Relaxed structures from a DFT study of gaseous SnMe(OH)3; name: trihydroxo(methyl)tin

They can include metastable forms and fragments. An ion may have rearranged or come apart. Learned potentials proposed many of the starting structures.

The neutral form of SnMe(OH)3 (1 C, 6 H, 3 O and 1 Sn atoms, singlet), relaxed in ωB97X-D3(BJ):
11
pbc="F F F"
Sn -0.038 0.098 0.247
C 0.267 -0.661 -1.689
H -0.63 -1.187 -2.013
H 0.475 0.164 -2.369
H 1.112 -1.348 -1.676
O 1.638 0.368 1.223
H 1.692 1.241 1.623
O -0.952 1.828 0.243
H -1.704 1.847 0.842
O -1.132 -1.087 1.358
H -0.729 -1.264 2.212

The cation of SnMe(OH)3 (1 C, 6 H, 3 O and 1 Sn atoms, charge +1, doublet), relaxed in ωB97X-D3(BJ):
11
pbc="F F F"
Sn -0.081 0.317 0.629
C 0.195 -0.77 -1.528
H -0.688 -1.403 -1.481
H 0.156 0.126 -2.144
H 1.165 -1.223 -1.335
O 1.755 0.468 1.115
H 2.177 1.325 0.962
O -0.978 1.895 0.046
H -1.939 1.911 0.146
O -1.119 -1.022 1.501
H -0.644 -1.624 2.089

The anion of SnMe(OH)3 (1 C, 6 H, 3 O and 1 Sn atoms, charge -1, doublet), relaxed in ωB97X-D3(BJ):
11
pbc="F F F"
Sn 0.255 -0.167 0.618
C 0.321 -0.666 -1.492
H -0.651 -1.069 -1.787
H 0.53 0.252 -2.047
H 1.102 -1.4 -1.705
O 2.056 0.861 0.829
H 1.772 1.759 1.033
O -0.691 1.628 0.62
H -1.587 1.425 0.907
O -1.626 -1.003 1.15
H -1.48 -1.619 1.874
